Relaxed structures from a DFT study of B at the Σ5 (001) twist grain boundary in bcc Mo

They can include metastable forms and reference structures, such as a clean host or a free molecule. Learned potentials proposed many of the starting structures, and made any amorphous part.

A bicrystal and its third vector (BMo164), relaxed in r2SCAN:
165
Lattice="9.9636 0 0.0006 0 9.9636 -0.0007 -1.9827 1.9824 26.2591" pbc="T T T"
Mo 8.539 0.082 0.002
Mo 5.4 1.911 0.004
Mo 3.561 5.062 -0.002
Mo 0.414 6.895 -0.001
Mo 2.546 2.245 0.389
Mo 6.417 4.725 0.39
Mo 7.529 7.229 0.386
Mo 1.431 9.71 0.388
Mo 3.637 0.347 1.724
Mo 0.348 1.646 1.731
Mo 8.616 5.331 1.728
Mo 5.333 6.625 1.73
Mo 7.367 2.424 1.923
Mo 4.481 3.487 1.945
Mo 1.598 4.55 1.922
Mo 2.384 7.405 1.92
Mo 9.462 8.469 1.946
Mo 6.58 9.531 1.921
Mo 8.489 0.495 3.418
Mo 5.459 1.497 3.411
Mo 2.487 2.453 3.399
Mo 9.466 3.486 3.409
Mo 6.482 4.516 3.4
Mo 3.509 5.475 3.415
Mo 0.476 6.478 3.41
Mo 7.47 7.434 3.401
Mo 4.485 8.467 3.404
Mo 1.498 9.499 3.396
Mo 3.489 0.489 4.942
Mo 0.495 1.504 4.942
Mo 8.471 5.472 4.948
Mo 5.477 6.485 4.942
Mo 7.47 2.488 4.989
Mo 4.486 3.486 5.001
Mo 1.498 4.481 4.993
Mo 2.487 7.47 4.982
Mo 9.466 8.469 5.001
Mo 6.482 9.463 4.993
Mo 5.479 1.493 6.548
Mo 2.491 2.493 6.548
Mo -0.495 3.489 6.549
Mo 6.475 4.483 6.544
Mo 0.498 6.476 6.548
Mo 4.488 8.466 6.538
Mo 1.491 9.469 6.532
Mo 8.472 0.495 6.562
Mo 3.493 5.472 6.556
Mo 7.474 7.471 6.554
Mo 0.495 1.499 8.094
Mo 7.48 2.492 8.12
Mo 8.464 5.479 8.112
Mo 5.481 6.472 8.095
Mo 2.496 7.47 8.101
Mo 3.483 10.466 8.093
Mo 4.488 3.473 8.16
Mo 1.495 4.494 8.159
Mo -0.497 8.459 8.155
Mo 6.479 9.472 8.152
Mo 1.466 9.467 9.647
Mo 5.484 1.494 9.68
Mo 2.492 2.532 9.698
Mo -0.482 3.487 9.689
Mo 6.463 4.483 9.684
Mo 3.49 5.439 9.699
Mo 0.497 6.479 9.681
Mo 7.489 7.512 9.718
Mo 4.516 8.467 9.654
Mo 8.457 10.424 9.72
Mo 0.501 1.512 11.149
Mo 5.486 6.458 11.149
Mo 7.571 2.564 11.195
Mo 8.376 5.406 11.195
Mo 2.625 7.554 11.152
Mo 3.357 10.379 11.152
Mo 4.639 3.311 11.394
Mo 1.342 4.658 11.399
Mo -0.315 8.326 11.384
Mo 6.293 9.609 11.392
Mo 2.419 2.751 12.725
Mo 3.565 5.216 12.722
Mo 7.479 7.714 12.702
Mo 8.467 10.221 12.702
B 2.994 8.965 12.85
Mo -0.427 3.046 13.12
Mo 6.414 4.918 13.122
Mo 4.833 7.868 13.337
Mo 1.153 10.057 13.335
Mo 6.703 2.061 13.521
Mo -0.716 5.903 13.52
Mo 1.826 7.085 13.525
Mo 4.166 10.837 13.522
Mo 4.834 3.116 14.878
Mo 1.155 4.842 14.87
Mo -0.126 8.098 14.884
Mo 6.117 9.825 14.88
Mo 1.937 1.914 15.095
Mo 7.977 3.981 15.08
Mo 4.054 6.044 15.095
Mo 6.96 6.867 15.077
Mo 2.996 8.962 15.125
Mo -0.971 11.057 15.077
Mo 6.946 1.985 16.553
Mo -0.005 3.004 16.558
Mo 2.995 3.979 16.573
Mo 5.995 4.955 16.565
Mo -0.955 5.974 16.554
Mo 1.963 6.967 16.557
Mo 4.998 7.971 16.591
Mo 7.978 8.961 16.561
Mo 0.992 9.952 16.595
Mo 4.028 10.955 16.559
Mo 4.978 2.982 18.103
Mo 1.01 4.977 18.105
Mo 3.993 5.974 18.149
Mo -0.006 7.969 18.105
Mo 5.994 9.955 18.107
Mo -0.99 10.959 18.143
Mo 1.999 1.983 18.157
Mo 7.976 3.977 18.154
Mo 6.983 6.963 18.151
Mo 2.995 8.959 18.164
Mo 6.976 1.987 19.702
Mo 0.004 2.985 19.705
Mo 2.994 3.977 19.71
Mo 5.988 4.972 19.712
Mo -0.989 5.973 19.71
Mo 1.996 6.972 19.7
Mo 4.988 7.966 19.718
Mo 7.977 8.958 19.705
Mo 1.004 9.954 19.724
Mo 3.991 10.953 19.709
Mo 1.991 1.988 21.314
Mo 4.988 2.983 21.258
Mo 7.987 3.975 21.313
Mo 1 4.979 21.265
Mo 3.99 5.967 21.273
Mo 6.972 6.968 21.313
Mo 0.005 7.965 21.259
Mo 3.005 8.957 21.319
Mo 5.984 9.961 21.266
Mo -0.991 10.95 21.271
Mo 6.977 2.006 22.843
Mo 0.005 2.982 22.845
Mo 2.997 3.956 22.85
Mo 1.995 6.986 22.841
Mo 7.98 8.938 22.846
Mo 6.019 4.978 22.858
Mo -1.028 5.966 22.861
Mo 4.987 7.964 22.853
Mo 1.038 9.96 22.863
Mo 3.953 10.949 22.858
Mo 4.988 2.979 24.311
Mo 1.071 5.079 24.336
Mo 3.926 5.865 24.335
Mo 0.006 7.962 24.313
Mo 6.052 10.061 24.336
Mo -1.058 10.847 24.335
Mo 1.843 2.138 24.534
Mo -1.834 3.827 24.526
Mo 6.83 7.118 24.534
Mo 3.148 8.807 24.53
Mo 6.23 4.912 25.866
Mo -1.236 6.026 25.868
Mo 1.248 9.895 25.868
Mo 3.744 11.01 25.867

A bicrystal and its third vector (BMo82), relaxed in r2SCAN:
83
Lattice="4.9818 -4.9818 0.0003 4.9818 4.9818 -0.0001 -1.9838 1.9832 26.3062" pbc="T T T"
Mo 8.547 0.078 -0.001
Mo 5.393 1.916 0.001
Mo 1.432 -0.253 0.391
Mo 2.549 2.245 0.391
Mo 5.33 -3.335 1.732
Mo 3.637 0.35 1.728
Mo 6.582 -0.432 1.924
Mo 7.366 2.426 1.924
Mo 4.482 3.49 1.951
Mo 4.487 -1.495 3.408
Mo 1.501 -0.465 3.399
Mo 8.492 0.495 3.419
Mo 5.46 1.496 3.411
Mo 2.489 2.453 3.401
Mo 5.479 -3.477 4.942
Mo 3.49 0.49 4.947
Mo 6.482 -0.501 4.995
Mo 7.469 2.488 4.987
Mo 4.485 3.488 5.005
Mo 4.49 -1.496 6.545
Mo 1.492 -0.497 6.538
Mo 5.48 1.493 6.547
Mo 8.475 0.49 6.563
Mo 2.493 2.493 6.554
Mo 2.5 -2.493 8.111
Mo 3.482 0.5 8.104
Mo 0.499 1.494 8.091
Mo 6.481 -0.49 8.158
Mo 4.485 3.474 8.161
Mo 4.512 -1.493 9.661
Mo 1.471 -0.501 9.654
Mo 8.464 0.456 9.719
Mo 5.483 1.495 9.672
Mo 2.502 2.531 9.716
Mo 0.503 1.493 11.149
Mo 2.618 -2.402 11.175
Mo 3.367 0.404 11.176
Mo 6.297 -0.331 11.414
Mo 4.667 3.317 11.409
Mo 2.474 2.742 12.71
Mo 3.507 5.223 12.713
B 2.992 -0.998 12.876
Mo 4.825 -2.067 13.347
Mo 1.159 0.067 13.35
Mo 4.186 0.878 13.555
Mo 6.783 2.102 13.554
Mo 6.112 -0.123 14.925
Mo 4.856 3.104 14.928
Mo -0.966 1.071 15.14
Mo 1.971 1.91 15.139
Mo 2.993 -1 15.158
Mo 4.989 -1.99 16.625
Mo 0.998 -0.01 16.63
Mo 4.024 0.99 16.606
Mo 6.946 1.989 16.603
Mo 2.994 3.98 16.617
Mo 2.993 -1.002 18.209
Mo 5.992 -0.003 18.159
Mo -0.992 0.996 18.198
Mo 1.999 1.984 18.204
Mo 4.974 2.985 18.156
Mo 4.985 -1.994 19.763
Mo 1.004 -0.008 19.769
Mo 3.99 0.994 19.761
Mo 6.977 1.99 19.752
Mo 2.993 3.978 19.758
Mo 5.983 0 21.318
Mo 4.986 2.984 21.31
Mo 3.99 5.969 21.324
Mo 3.005 -1.004 21.368
Mo 1.989 1.99 21.363
Mo 1.036 0 22.91
Mo 3.954 0.986 22.91
Mo 6.976 2.009 22.892
Mo 0.005 2.986 22.899
Mo 2.997 3.957 22.899
Mo 6.052 0.102 24.387
Mo 4.988 2.983 24.363
Mo 3.926 5.868 24.385
Mo 3.145 -1.151 24.579
Mo 1.846 2.135 24.582
Mo 1.246 -0.068 25.92
Mo 3.747 1.05 25.917
